Relaxed structures from a DFT study of V on Cu's site at the top of the slip by 1/6[11-2] on (111) in Cu (Fm-3m)

They can include metastable forms and reference structures, such as a clean host or a free molecule. Learned potentials proposed many of the starting structures, and made any amorphous part.

A guest at one site (Cu131V, net moment 2.6 μB), relaxed in r2SCAN with the slip held:
132
Lattice="7.5852 -4.3793 0 0 8.7586 0 -0.5942 -0.343 22.775" pbc="T T T"
Cu 6.292 -3.649 0.997
Cu 2.543 -1.485 0.997
Cu 5.057 -1.46 0.997
V 1.264 0.73 0.997
Cu 3.822 0.73 0.997
Cu 6.321 0.73 0.997
Cu -0.015 2.945 0.997
Cu 2.543 2.945 0.997
Cu 5.057 2.92 0.997
Cu 1.264 5.109 0.997
Cu 3.793 5.109 0.997
Cu -0.014 7.274 0.997
Cu 5.049 -2.914 3.069
Cu 1.264 -0.748 3.093
Cu 3.784 -0.725 3.063
Cu 6.312 -0.726 3.07
Cu -0.016 1.469 3.093
Cu 2.544 1.469 3.092
Cu 5.064 1.466 3.07
Cu 1.264 3.639 3.063
Cu 3.801 3.653 3.07
Cu 6.33 3.654 3.063
Cu 0.001 5.83 3.069
Cu 2.527 5.83 3.07
Cu 3.79 -2.188 5.133
Cu 6.311 -2.184 5.146
Cu 0 0 5.141
Cu 2.529 0 5.142
Cu 5.054 0.002 5.133
Cu 1.264 2.19 5.142
Cu 3.802 2.195 5.146
Cu 6.324 2.191 5.133
Cu 0 4.376 5.133
Cu 2.529 4.376 5.133
Cu 5.059 4.381 5.133
Cu 1.264 6.557 5.146
Cu 6.32 -3.649 7.198
Cu 2.529 -1.461 7.198
Cu 5.053 -1.457 7.204
Cu 1.264 0.73 7.202
Cu 3.793 0.731 7.198
Cu 6.321 0.73 7.198
Cu -0.001 2.92 7.198
Cu 2.529 2.92 7.198
Cu 5.061 2.922 7.204
Cu 1.264 5.104 7.204
Cu 3.793 5.109 7.198
Cu 0 7.298 7.198
Cu 5.057 -2.92 9.262
Cu 1.265 -0.731 9.262
Cu 3.791 -0.729 9.265
Cu 6.321 -0.73 9.263
Cu 0 1.46 9.262
Cu 2.529 1.46 9.262
Cu 5.056 1.459 9.263
Cu 1.264 3.648 9.265
Cu 3.792 3.649 9.263
Cu 6.323 3.651 9.265
Cu 0 5.84 9.262
Cu 2.528 5.839 9.263
Cu 4.463 -1.802 11.38
Cu 6.99 -1.804 11.382
Cu 0.67 0.387 11.379
Cu 3.198 0.388 11.383
Cu 5.727 0.387 11.381
Cu 1.935 2.576 11.383
Cu 4.463 2.577 11.381
Cu 6.991 2.576 11.382
Cu 0.671 4.766 11.38
Cu 3.198 4.767 11.381
Cu 5.726 4.767 11.382
Cu 1.933 6.956 11.382
Cu 6.992 -3.263 13.444
Cu 3.198 -1.073 13.443
Cu 5.726 -1.073 13.446
Cu 1.933 1.116 13.445
Cu 4.463 1.117 13.445
Cu 6.991 1.116 13.445
Cu 0.67 3.306 13.443
Cu 3.199 3.307 13.445
Cu 5.727 3.307 13.444
Cu 1.934 5.495 13.446
Cu 4.462 5.497 13.445
Cu 0.67 7.687 13.444
Cu 5.728 -2.534 15.504
Cu 1.935 -0.344 15.507
Cu 4.462 -0.343 15.506
Cu 6.991 -0.344 15.507
Cu 0.67 1.847 15.507
Cu 3.197 1.846 15.504
Cu 5.728 1.847 15.506
Cu 1.934 4.035 15.506
Cu 4.463 4.037 15.506
Cu 6.991 4.036 15.508
Cu 0.67 6.228 15.504
Cu 3.198 6.226 15.507
Cu 4.467 -1.805 17.564
Cu 6.991 -1.802 17.57
Cu 0.671 0.387 17.566
Cu 3.199 0.387 17.57
Cu 5.727 0.387 17.57
Cu 1.934 2.577 17.57
Cu 4.459 2.574 17.564
Cu 6.99 2.576 17.57
Cu 0.67 4.771 17.564
Cu 3.198 4.766 17.57
Cu 5.726 4.766 17.57
Cu 1.935 6.955 17.57
Cu 6.991 -3.262 19.627
Cu 3.208 -1.079 19.622
Cu 5.73 -1.074 19.636
Cu 1.935 1.117 19.627
Cu 4.46 1.115 19.635
Cu 6.991 1.12 19.635
Cu 0.67 3.318 19.622
Cu 3.195 3.305 19.635
Cu 5.717 3.301 19.623
Cu 1.935 5.499 19.636
Cu 4.465 5.494 19.635
Cu 0.67 7.685 19.627
Cu 5.736 -2.538 21.706
Cu 1.95 -0.353 21.676
Cu 4.47 -0.349 21.699
Cu 6.992 -0.334 21.699
Cu 3.19 1.842 21.706
Cu 5.718 1.843 21.699
Cu 0.67 1.865 21.676
Cu 1.933 4.046 21.699
Cu 4.455 4.03 21.699
Cu 6.975 4.027 21.676
Cu 0.67 6.236 21.706
Cu 3.207 6.222 21.699

A guest at one site (Cu131V, net moment 2.7 μB), relaxed in r2SCAN with the slip held:
132
Lattice="7.5852 -4.3793 0 0 8.7586 0 -0.5942 -0.343 22.775" pbc="T T T"
Cu 6.321 -3.648 0.993
Cu 2.528 -1.458 0.991
Cu 5.057 -1.46 0.993
Cu 1.264 0.73 0.994
Cu 3.793 0.729 0.993
Cu 6.32 0.731 0.993
Cu 0.001 2.919 0.991
Cu 2.528 2.92 0.993
Cu 5.055 2.919 0.99
Cu 1.264 5.109 0.993
Cu 3.793 5.108 0.993
Cu 0.001 7.299 0.993
Cu 6.317 3.647 3.05
Cu 5.057 -2.919 3.058
Cu 1.264 -0.73 3.056
Cu 3.793 -0.731 3.056
Cu 6.325 -0.732 3.051
Cu 0 1.459 3.056
Cu 2.529 1.46 3.052
Cu 5.057 1.459 3.056
Cu 3.792 3.65 3.056
Cu 1.264 3.65 3.056
Cu 0 5.839 3.058
Cu 2.529 5.844 3.051
Cu 3.793 -2.185 5.123
Cu 6.325 -2.191 5.123
Cu -0.009 -0.005 5.109
Cu 2.528 0 5.113
Cu 5.066 -0.006 5.109
Cu 1.264 2.189 5.113
Cu 3.792 2.189 5.114
Cu 6.317 2.187 5.121
Cu 0.004 4.377 5.123
Cu 2.528 4.39 5.109
Cu 5.053 4.377 5.121
Cu 1.265 6.573 5.123
Cu 6.311 -3.657 7.18
Cu 5.067 -1.461 7.186
Cu 2.53 -1.446 7.195
Cu 1.251 0.722 7.167
Cu 3.806 0.721 7.167
Cu 6.331 0.721 7.181
Cu 0.013 2.914 7.195
Cu 2.527 2.936 7.167
Cu 5.045 2.913 7.19
Cu 1.268 5.119 7.186
Cu 3.79 5.122 7.181
Cu -0.012 7.294 7.18
Cu 1.237 -0.759 9.25
Cu -0.039 1.451 9.25
Cu 5.096 1.453 9.247
Cu 3.807 3.687 9.247
Cu 5.054 -2.917 9.255
Cu 3.809 -0.748 9.271
Cu 6.325 -0.733 9.257
V 2.537 1.465 9.292
Cu 6.313 3.645 9.254
Cu 1.257 3.673 9.271
Cu 0.001 5.836 9.255
Cu 2.528 5.844 9.257
Cu 4.472 -1.818 11.391
Cu 6.997 -1.798 11.384
Cu 0.685 0.396 11.371
Cu 3.213 0.358 11.44
Cu 5.723 0.383 11.383
Cu 1.917 2.604 11.44
Cu 4.443 2.565 11.364
Cu 6.99 2.58 11.378
Cu 0.661 4.782 11.391
Cu 3.193 4.764 11.383
Cu 5.73 4.764 11.378
Cu 1.941 6.959 11.384
Cu 6.992 -3.263 13.448
Cu 6.988 1.122 13.449
Cu 5.727 3.306 13.439
Cu 4.465 5.491 13.449
Cu 0.671 7.687 13.448
Cu 3.201 -1.088 13.475
Cu 5.726 -1.071 13.451
Cu 1.933 1.116 13.465
Cu 4.467 1.12 13.464
Cu 0.658 3.317 13.475
Cu 3.203 3.308 13.464
Cu 1.935 5.494 13.451
Cu 5.726 -2.531 15.514
Cu 1.933 -0.344 15.519
Cu 4.462 -0.343 15.52
Cu 6.985 -0.338 15.524
Cu 0.668 1.846 15.519
Cu 3.198 1.847 15.523
Cu 5.729 1.851 15.515
Cu 1.934 4.036 15.52
Cu 4.467 4.036 15.515
Cu 6.991 4.036 15.513
Cu 0.671 6.224 15.514
Cu 3.2 6.218 15.524
Cu 4.462 -1.802 17.581
Cu 6.991 -1.803 17.579
Cu 0.669 0.386 17.58
Cu 3.198 0.386 17.582
Cu 5.725 0.39 17.582
Cu 1.934 2.576 17.582
Cu 4.463 2.577 17.579
Cu 6.992 2.576 17.578
Cu 0.67 4.765 17.581
Cu 3.2 4.763 17.582
Cu 5.727 4.767 17.578
Cu 1.934 6.956 17.579
Cu 6.99 -3.262 19.642
Cu 3.197 -1.073 19.644
Cu 5.727 -1.072 19.641
Cu 1.934 1.117 19.641
Cu 4.462 1.118 19.645
Cu 6.992 1.117 19.642
Cu 0.669 3.305 19.644
Cu 3.199 3.305 19.645
Cu 5.727 3.307 19.641
Cu 1.935 5.496 19.641
Cu 4.463 5.497 19.642
Cu 0.67 7.685 19.642
Cu 5.727 -2.532 21.705
Cu 1.934 -0.342 21.705
Cu 4.462 -0.343 21.704
Cu 6.99 -0.342 21.706
Cu 0.671 1.846 21.705
Cu 3.197 1.846 21.706
Cu 5.728 1.847 21.705
Cu 1.934 4.036 21.704
Cu 4.463 4.037 21.705
Cu 6.991 4.037 21.704
Cu 0.671 6.225 21.705
Cu 3.199 6.225 21.706

A guest at one site (Cu131V, net moment 2.6 μB), relaxed in r2SCAN with the slip held:
132
Lattice="7.5852 -4.3793 0 0 8.7586 0 -0.5942 -0.343 22.775" pbc="T T T"
Cu 6.32 -3.65 0.991
Cu 2.529 -1.461 0.991
Cu 5.061 -1.462 0.985
Cu 1.265 0.73 0.986
Cu 3.793 0.729 0.991
Cu 6.321 0.73 0.992
Cu 0 2.921 0.991
Cu 2.528 2.92 0.991
Cu 5.052 2.917 0.985
Cu 1.264 5.115 0.985
Cu 3.792 5.109 0.992
Cu -0.001 7.299 0.991
Cu 1.264 -0.73 3.047
Cu 3.803 -0.736 3.043
Cu 0 1.46 3.047
Cu 2.528 1.46 3.048
Cu 6.311 3.643 3.044
Cu 1.264 3.661 3.043
Cu 5.06 -2.921 3.058
Cu 6.324 -0.732 3.058
Cu 5.053 1.458 3.057
Cu 3.789 3.648 3.057
Cu 0 5.843 3.058
Cu 2.529 5.843 3.058
Cu 3.802 -2.193 5.12
Cu 6.331 -2.196 5.128
Cu -0.016 -0.009 5.098
Cu 2.544 -0.01 5.097
Cu 5.065 -0.006 5.12
Cu 1.264 2.208 5.097
Cu 3.783 2.184 5.127
Cu 6.311 2.186 5.12
Cu 0.002 4.389 5.12
Cu 2.527 4.389 5.12
Cu 5.048 4.373 5.12
Cu 1.264 6.581 5.128
Cu 6.292 -3.649 7.192
Cu 2.543 -1.485 7.194
Cu 5.057 -1.46 7.192
V 1.264 0.73 7.199
Cu 3.822 0.73 7.191
Cu 6.321 0.729 7.19
Cu -0.014 2.944 7.194
Cu 2.543 2.945 7.191
Cu 5.057 2.92 7.19
Cu 1.264 5.109 7.192
Cu 3.792 5.11 7.19
Cu -0.015 7.274 7.192
Cu 5.047 -2.914 9.262
Cu 1.261 -0.749 9.294
Cu 3.781 -0.724 9.26
Cu 6.311 -0.729 9.267
Cu -0.018 1.467 9.294
Cu 2.554 1.475 9.29
Cu 5.069 1.466 9.261
Cu 1.264 3.636 9.26
Cu 3.804 3.657 9.261
Cu 6.33 3.654 9.257
Cu 0 5.828 9.262
Cu 2.524 5.83 9.267
Cu 4.464 -1.801 11.382
Cu 6.984 -1.792 11.405
Cu 0.671 0.387 11.397
Cu 3.199 0.381 11.398
Cu 5.725 0.39 11.385
Cu 1.93 2.579 11.398
Cu 4.461 2.576 11.381
Cu 6.993 2.576 11.384
Cu 0.672 4.766 11.382
Cu 3.2 4.763 11.385
Cu 5.728 4.768 11.384
Cu 1.94 6.945 11.405
Cu 5.726 3.306 13.449
Cu 6.991 -3.263 13.454
Cu 3.2 -1.075 13.456
Cu 5.722 -1.069 13.459
Cu 1.934 1.117 13.457
Cu 4.464 1.119 13.451
Cu 6.991 1.116 13.45
Cu 0.669 3.309 13.456
Cu 3.201 3.307 13.451
Cu 1.935 5.49 13.459
Cu 4.462 5.497 13.45
Cu 0.67 7.686 13.454
Cu 5.727 -2.533 15.513
Cu 1.934 -0.343 15.516
Cu 4.461 -0.34 15.518
Cu 6.991 -0.344 15.517
Cu 0.67 1.847 15.516
Cu 3.199 1.847 15.514
Cu 5.728 1.846 15.514
Cu 1.936 4.034 15.518
Cu 4.463 4.037 15.514
Cu 6.99 4.036 15.514
Cu 0.67 6.226 15.513
Cu 3.198 6.226 15.517
Cu 4.463 -1.802 17.576
Cu 6.99 -1.804 17.579
Cu 0.67 0.387 17.575
Cu 3.198 0.388 17.579
Cu 5.727 0.387 17.578
Cu 1.935 2.575 17.579
Cu 4.463 2.577 17.577
Cu 6.991 2.576 17.577
Cu 0.671 4.766 17.576
Cu 3.199 4.766 17.578
Cu 5.726 4.766 17.577
Cu 1.933 6.955 17.579
Cu 6.992 -3.264 19.639
Cu 3.198 -1.073 19.638
Cu 5.726 -1.073 19.641
Cu 1.932 1.116 19.64
Cu 4.463 1.117 19.64
Cu 6.992 1.116 19.64
Cu 0.67 3.306 19.638
Cu 3.199 3.307 19.64
Cu 5.727 3.307 19.639
Cu 1.934 5.495 19.641
Cu 4.462 5.497 19.64
Cu 0.67 7.687 19.639
Cu 5.728 -2.534 21.7
Cu 1.935 -0.344 21.703
Cu 4.462 -0.343 21.703
Cu 6.991 -0.343 21.703
Cu 0.67 1.847 21.703
Cu 3.197 1.846 21.7
Cu 5.728 1.847 21.702
Cu 1.934 4.036 21.703
Cu 4.463 4.037 21.702
Cu 6.99 4.036 21.703
Cu 0.67 6.228 21.7
Cu 3.198 6.226 21.703

A guest at one site (Cu131V, net moment 2.6 μB), relaxed in r2SCAN with the slip held:
132
Lattice="7.5852 -4.3793 0 0 8.7586 0 -0.5942 -0.343 22.775" pbc="T T T"
Cu 6.321 -3.649 0.982
Cu 2.538 -1.466 0.978
Cu 5.06 -1.461 0.991
Cu 1.265 0.73 0.983
Cu 3.79 0.728 0.991
Cu 6.321 0.733 0.991
Cu 0 2.931 0.978
Cu 2.525 2.918 0.991
Cu 5.047 2.914 0.979
Cu 1.264 5.112 0.991
Cu 3.795 5.107 0.991
Cu 0 7.298 0.982
Cu 1.28 -0.74 3.031
Cu 0 1.479 3.031
Cu 6.305 3.64 3.032
Cu 5.065 -2.925 3.061
Cu 3.8 -0.735 3.055
Cu 6.322 -0.721 3.055
Cu 2.52 1.455 3.061
Cu 5.048 1.456 3.055
Cu 3.785 3.644 3.055
Cu 1.263 3.659 3.055
Cu 0 5.849 3.061
Cu 2.537 5.835 3.055
Cu 3.793 -2.19 5.127
Cu 6.306 -2.165 5.128
V 0.001 0 5.127
Cu 2.557 0 5.127
Cu 5.057 0 5.127
Cu 1.278 2.215 5.127
Cu 3.792 2.19 5.127
Cu 6.306 2.165 5.128
Cu 0 4.379 5.127
Cu 2.528 4.379 5.127
Cu 5.028 4.379 5.128
Cu 1.279 6.544 5.128
Cu 6.305 -3.64 7.223
Cu 2.52 -1.455 7.193
Cu 5.048 -1.456 7.2
Cu 1.28 0.739 7.223
Cu 3.8 0.736 7.199
Cu 6.322 0.72 7.199
Cu 0 2.909 7.193
Cu 2.537 2.923 7.199
Cu 5.065 2.925 7.193
Cu 1.263 5.1 7.2
Cu 3.785 5.115 7.199
Cu 0 7.28 7.223
Cu 5.046 -2.915 9.278
Cu 1.265 -0.73 9.273
Cu 3.79 -0.729 9.264
Cu 6.32 -0.733 9.264
Cu 0 1.46 9.273
Cu 2.54 1.466 9.276
Cu 5.06 1.461 9.264
Cu 1.264 3.647 9.264
Cu 6.321 3.649 9.273
Cu 3.795 3.652 9.264
Cu -0.001 5.828 9.278
Cu 2.525 5.84 9.264
Cu 4.46 -1.799 11.392
Cu 6.989 -1.801 11.387
Cu 0.671 0.387 11.39
Cu 3.2 0.386 11.387
Cu 5.727 0.386 11.385
Cu 1.934 2.578 11.387
Cu 4.461 2.576 11.386
Cu 6.992 2.577 11.388
Cu 0.672 4.762 11.392
Cu 3.198 4.767 11.385
Cu 5.728 4.767 11.388
Cu 1.935 6.954 11.387
Cu 1.935 1.117 13.449
Cu 6.991 1.117 13.449
Cu 5.726 3.306 13.45
Cu 4.463 5.495 13.449
Cu 6.991 -3.262 13.451
Cu 3.197 -1.072 13.453
Cu 5.727 -1.074 13.452
Cu 4.463 1.116 13.451
Cu 0.671 3.305 13.453
Cu 3.198 3.307 13.451
Cu 1.934 5.496 13.452
Cu 0.671 7.685 13.451
Cu 5.726 -2.534 15.513
Cu 1.934 -0.342 15.514
Cu 4.463 -0.343 15.513
Cu 6.992 -0.343 15.511
Cu 0.671 1.845 15.514
Cu 3.199 1.847 15.512
Cu 5.727 1.846 15.512
Cu 1.934 4.037 15.513
Cu 4.462 4.037 15.512
Cu 6.991 4.036 15.51
Cu 0.669 6.226 15.513
Cu 3.199 6.226 15.511
Cu 4.462 -1.802 17.575
Cu 6.991 -1.803 17.573
Cu 0.668 0.386 17.575
Cu 3.199 0.387 17.575
Cu 5.727 0.386 17.574
Cu 1.935 2.577 17.575
Cu 4.463 2.577 17.573
Cu 6.991 2.578 17.574
Cu 0.67 4.765 17.575
Cu 3.198 4.767 17.574
Cu 5.728 4.765 17.574
Cu 1.934 6.956 17.573
Cu 6.991 -3.262 19.638
Cu 3.198 -1.072 19.637
Cu 5.727 -1.073 19.637
Cu 1.933 1.116 19.635
Cu 4.464 1.117 19.637
Cu 6.991 1.118 19.635
Cu 0.67 3.305 19.637
Cu 3.199 3.307 19.637
Cu 5.727 3.306 19.638
Cu 1.934 5.496 19.637
Cu 4.464 5.495 19.635
Cu 0.67 7.685 19.638
Cu 5.726 -2.532 21.7
Cu 1.935 -0.343 21.7
Cu 4.462 -0.343 21.7
Cu 6.991 -0.338 21.695
Cu 0.67 1.847 21.7
Cu 3.195 1.844 21.695
Cu 5.726 1.846 21.7
Cu 1.934 4.036 21.7
Cu 4.462 4.036 21.7
Cu 6.991 4.037 21.697
Cu 0.671 6.225 21.7
Cu 3.202 6.224 21.695

A guest at one site (Cu131V, net moment 2.6 μB), relaxed in r2SCAN with the slip held:
132
Lattice="7.5852 -4.3793 0 0 8.7586 0 -0.5942 -0.343 22.775" pbc="T T T"
Cu 6.33 -3.646 1.004
Cu 2.529 -1.469 1.004
Cu 5.056 -1.469 1.004
Cu 1.273 0.735 0.998
Cu 3.793 0.711 1.027
Cu 6.312 0.735 0.998
Cu -0.008 2.925 1.004
Cu 2.512 2.929 1.027
Cu 5.073 2.929 1.027
Cu 1.255 5.113 1.004
Cu 3.793 5.099 0.998
Cu 0.008 7.305 1.004
Cu 5.057 -2.923 3.068
Cu 1.267 -0.729 3.068
Cu 3.793 -0.741 3.081
Cu 6.318 -0.729 3.068
Cu 0.003 1.462 3.068
Cu 2.528 1.46 3.076
Cu 5.057 1.46 3.077
Cu 3.793 3.65 3.077
Cu 1.254 3.655 3.081
Cu 6.331 3.655 3.081
Cu -0.003 5.841 3.068
Cu 2.528 5.836 3.068
Cu 3.793 -2.194 5.139
Cu 6.321 -2.19 5.134
Cu 0.004 0.002 5.139
Cu 2.528 -0.001 5.133
Cu 5.057 -0.001 5.134
Cu 1.264 2.19 5.133
Cu 3.792 2.189 5.137
Cu 6.322 2.19 5.133
Cu -0.004 4.382 5.139
Cu 2.528 4.38 5.134
Cu 5.058 4.38 5.133
Cu 1.264 6.569 5.134
Cu 6.32 -3.649 7.197
Cu 2.528 -1.459 7.196
Cu 5.057 -1.459 7.196
Cu 1.266 0.731 7.199
Cu 3.793 0.729 7.196
Cu 6.32 0.731 7.198
Cu 0.001 2.919 7.196
Cu 2.528 2.92 7.196
Cu 5.057 2.92 7.195
Cu 1.265 5.109 7.196
Cu 3.793 5.107 7.198
Cu -0.001 7.298 7.197
Cu 5.056 -2.919 9.26
Cu 1.264 -0.731 9.26
Cu 3.793 -0.73 9.261
Cu 6.322 -0.73 9.259
Cu -0.001 1.46 9.26
Cu 2.53 1.461 9.26
Cu 5.056 1.46 9.26
Cu 1.264 3.65 9.261
Cu 3.793 3.648 9.26
Cu 6.321 3.649 9.261
Cu 0 5.838 9.26
Cu 2.528 5.84 9.259
Cu 4.463 -1.804 11.38
Cu 6.991 -1.802 11.378
Cu 0.67 0.387 11.377
Cu 3.198 0.388 11.378
Cu 5.727 0.387 11.377
Cu 1.935 2.576 11.378
Cu 4.461 2.576 11.378
Cu 6.992 2.577 11.379
Cu 0.669 4.767 11.38
Cu 3.198 4.766 11.377
Cu 5.727 4.767 11.379
Cu 1.935 6.955 11.378
Cu 6.992 -3.262 13.442
Cu 3.198 -1.071 13.44
Cu 5.726 -1.073 13.442
Cu 1.934 1.117 13.443
Cu 4.463 1.116 13.442
Cu 6.99 1.117 13.442
Cu 0.671 3.305 13.44
Cu 3.198 3.307 13.442
Cu 5.725 3.305 13.439
Cu 1.934 5.496 13.442
Cu 4.463 5.495 13.442
Cu 0.671 7.686 13.442
Cu 5.727 -2.533 15.505
Cu 1.933 -0.343 15.505
Cu 4.463 -0.344 15.505
Cu 6.995 -0.345 15.499
Cu 0.669 1.846 15.505
Cu 3.199 1.847 15.501
Cu 5.727 1.846 15.505
Cu 1.934 4.037 15.505
Cu 4.463 4.037 15.505
Cu 6.987 4.034 15.499
Cu 0.67 6.226 15.505
Cu 3.198 6.231 15.499
Cu 4.463 -1.8 17.57
Cu 6.994 -1.805 17.57
Cu 0.66 0.381 17.558
Cu 3.198 0.386 17.561
Cu 5.737 0.381 17.557
Cu 1.934 2.577 17.561
Cu 4.463 2.577 17.562
Cu 6.988 2.575 17.57
Cu 0.673 4.765 17.57
Cu 3.198 4.778 17.557
Cu 5.724 4.765 17.57
Cu 1.934 6.959 17.57
Cu 6.983 -3.268 19.634
Cu 3.198 -1.063 19.64
Cu 5.736 -1.077 19.634
Cu 1.918 1.108 19.611
Cu 4.479 1.107 19.611
Cu 6.999 1.111 19.634
Cu 0.679 3.301 19.64
Cu 3.198 3.325 19.611
Cu 5.718 3.301 19.64
Cu 1.935 5.505 19.634
Cu 4.462 5.505 19.634
Cu 0.661 7.682 19.634
Cu 5.727 -2.533 21.707
Cu 1.92 -0.368 21.707
Cu 4.477 -0.368 21.707
Cu 6.991 -0.343 21.707
Cu 0.641 1.847 21.707
V 3.198 1.847 21.707
Cu 5.756 1.846 21.706
Cu 6.991 4.036 21.707
Cu 1.92 4.061 21.707
Cu 4.477 4.061 21.706
Cu 0.67 6.226 21.707
Cu 3.198 6.226 21.707
